Relaxed structures: R-3c NaNO3(11-20) on R-3m NaLuS2(10-14)

2 cells of NaNO3(11-20) on 3 of NaLuS2(10-14), with [1-100] along [3-2-1-1]; the film is strained by +3.6% and −4.5% in the plane and −0.2% along its normal. The learned potential PET-MAD placed the film on the substrate, for up to three pairs of terminations. DFT then relaxed up to 6 Å on each side of the interface, with the rest of the substrate held and the rest of the film rigid, and the same atoms of each slab alone.

The strained slab of R-3c NaNO3(11-20) alone (32 N, 32 Na and 96 O atoms), relaxed in r2SCAN+rVV10:
160
Lattice="3.8648 7.9165 0 -7.7297 7.9165 0 0 0 33.6" pbc="T T F"
O -2.778 4.104 7.035
O -1.012 11.505 7.025
O -3.406 7.5 7.136
O -0.477 8.179 7.132
O 1.119 3.188 7.172
O -5.017 12.56 7.154
N 0.027 11.781 7.647
Na -1.597 5.979 7.76
Na -2.284 9.704 7.753
N -5.803 11.827 7.786
Na -0.809 2.221 7.937
N -4.299 7.732 7.971
N 0.414 7.961 7.974
Na -3.122 13.534 7.972
O -5.064 6.812 8.358
O -4.419 8.883 8.445
O 1.171 8.889 8.36
O 0.53 6.815 8.455
O 0.016 11.808 8.919
O -5.791 11.821 9.054
O -0.935 4.117 9.198
O -2.916 11.596 9.171
O 0.334 0.975 9.63
O -4.242 14.764 9.64
O -2.386 6.866 9.844
O -1.496 8.836 9.841
Na 1.52 5.85 10.329
Na -5.41 9.865 10.32
N -3.885 15.789 10.262
N -0.919 4.005 10.437
Na -4.362 5.765 10.375
Na 0.482 9.937 10.382
N -2.95 11.705 10.41
N -1.943 7.854 10.474
O -1.403 2.984 10.983
O -2.489 12.731 10.963
O -0.421 4.916 11.131
O -3.448 10.791 11.099
O -3.873 15.791 11.516
O -4.842 7.856 11.595
O 0.951 7.864 11.591
O -1.942 7.861 11.72
O -3.392 4.866 12.279
O -6.278 10.846 12.282
O -0.488 10.85 12.28
O -5.332 12.79 12.281
N -4.84 7.861 12.847
N 0.957 7.861 12.847
Na -0.49 1.923 12.878
Na -1.459 5.884 12.878
Na -2.423 9.839 12.878
N -5.806 11.818 12.909
N -0.009 11.818 12.909
Na -3.392 13.8 12.878
O -5.182 6.831 13.476
O 0.615 6.831 13.476
O -4.493 8.889 13.475
O 1.305 8.889 13.475
O -0.978 3.902 14.097
O -2.911 11.819 14.097
O -5.81 11.82 14.168
O -0.013 11.82 14.168
O 0.336 0.971 14.791
O -2.289 6.831 14.793
O -1.596 8.887 14.791
O -4.222 14.748 14.793
N -0.975 3.902 15.359
Na -4.355 5.881 15.39
Na 1.442 5.881 15.39
N -1.941 7.86 15.421
Na -5.324 9.842 15.39
Na 0.473 9.842 15.39
N -2.907 11.819 15.359
N -3.874 15.776 15.421
O -1.317 2.873 15.989
O -0.628 4.931 15.987
O -3.249 10.789 15.989
O -2.56 12.847 15.987
O -4.843 7.861 16.609
O 0.954 7.861 16.609
O -1.945 7.862 16.681
O -3.877 15.778 16.681
O -3.529 4.929 17.303
O 2.268 4.929 17.303
O -6.154 10.79 17.305
O -0.357 10.79 17.305
Na -0.49 1.923 17.903
Na -1.459 5.884 17.902
N -4.84 7.861 17.871
N 0.957 7.861 17.871
Na -2.423 9.839 17.903
N -5.806 11.818 17.933
N -0.009 11.818 17.933
Na -3.392 13.8 17.902
O -5.182 6.831 18.501
O 0.615 6.831 18.501
O -4.493 8.889 18.499
O 1.305 8.889 18.499
O -0.978 3.902 19.121
O -2.911 11.819 19.121
O -5.81 11.82 19.193
O -0.013 11.82 19.193
O 0.336 0.971 19.815
O -2.289 6.831 19.817
O -1.596 8.887 19.815
O -4.222 14.748 19.817
N -0.975 3.902 20.384
Na -4.355 5.881 20.415
Na 1.442 5.881 20.415
N -1.941 7.86 20.445
Na -5.324 9.842 20.414
Na 0.473 9.842 20.414
N -2.907 11.819 20.384
N -3.874 15.776 20.445
O -1.317 2.873 21.013
O -0.628 4.931 21.011
O -3.249 10.789 21.013
O -2.56 12.847 21.011
O -4.832 7.864 21.719
O -1.958 7.874 21.692
O 0.966 7.864 21.719
O 3.839 7.874 21.692
O -3.454 4.882 22.304
O 2.344 4.882 22.304
O -6.265 10.828 22.314
O -0.468 10.828 22.314
N 1.885 3.911 22.927
Na -1.465 5.856 22.941
N -0.047 11.827 22.927
Na -3.397 13.773 22.941
Na -0.501 1.942 22.992
N -4.851 7.868 22.97
N 0.946 7.868 22.97
Na -2.433 9.858 22.992
O -5.322 6.896 23.6
O 0.476 6.897 23.6
O -4.407 8.856 23.599
O 1.39 8.856 23.599
O 1.844 3.937 24.18
O -0.089 11.854 24.18
O -1.049 3.908 24.299
O -2.981 11.825 24.299
O -2.505 6.906 24.657
O 3.292 6.906 24.657
O 0.364 0.924 24.96
O -1.568 8.84 24.96
Na -4.338 5.847 25.444
Na 1.459 5.847 25.444
N -2.255 7.879 25.423
N 3.542 7.879 25.423
Na -5.434 9.92 25.358
Na 0.363 9.92 25.358
N -1.083 3.97 25.565
N -3.016 11.886 25.565
O -1.826 3.203 26.216
O -0.381 4.805 26.161
O -3.758 11.119 26.216
O -2.313 12.721 26.161
O -2.678 7.891 26.59
O 3.12 7.891 26.59
